La2PtAu (Pmc21)

La2PtAu was built from La2PtPd (Pmc21; itself a constructed crystal) by replacing Pd by Au.

Method
The geometry is from r2SCAN (VASP, 520 eV cutoff) under symmetry constraints. Single-point runs followed with the hybrid HSE06 (VASP). Values from PBEsol (VASP) and the machine-learned potential PET-OMat-S follow a separate relaxation.

Computing times, on virtual CPUs of a shared Intel Xeon server
Method | k-points | One run
r2SCAN (VASP) | 9×7×5 | 3.3 min on 16 CPUs
PBEsol (VASP) | 9×7×5 | 2.8 min on 6 CPUs
OFR2 (VASP) | 9×7×5 | 6.6 min on 4 CPUs
HSE06 (VASP) | 8×6×4 | 56 min on 16 CPUs
PET-OMat-S | n/a | under 1 s on 1 CPU
One run is the wall time to compute the 8-atom cell from scratch, at fixed geometry with those k-points, plus any analysis of its bands, orbitals and charges, which differs between methods. HSE06 (VASP) takes its exact exchange from every second k-point along each axis.

HSE06 tends to make a metal's bands too wide and its moments too large, so a GGA is often nearer to measurement. The density of states is a broadened average over interpolated bands, and can be 20% or more from the value at the Fermi level itself.

Structure
data_La2PtAu
_symmetry_space_group_name_H-M 'Pmc21'
_symmetry_Int_Tables_number 26
_cell_length_a 4.759
_cell_length_b 5.871
_cell_length_c 7.544
_cell_angle_alpha 90
_cell_angle_beta 90
_cell_angle_gamma 90
loop_
_atom_site_label
_atom_site_fract_x
_atom_site_fract_y
_atom_site_fract_z
Au1 0 0.5933 0.1499
La1 0 0.0977 0.0011
La2 0.5 0.3849 0.376
Pt1 0.5 0.0948 0.7341

Properties
Property | r2SCAN | HSE06 | PBEsol | PET-OMat-S
Formation energy (eV/atom) | −1.101 | n/a | −0.950 | −1.013
Volume per atom (Å³) | 26.35 | n/a | 25.32 | 26.67
Bulk modulus (GPa) | n/a | n/a | n/a | 75
Density of states at E_F (states/eV per atom) | 0.79 | 0.65 | 0.80 | n/a

It has no band gap in r2SCAN. It has none in HSE06 either. r2SCAN in the program GPAW has no result, as it didn't converge within the allowed steps. PBEsol in the program GPAW has no result, as it didn't converge within the allowed steps.

Stability
At 0 K, PET-OMat-S finds no imaginary vibration in a supercell of 64 atoms.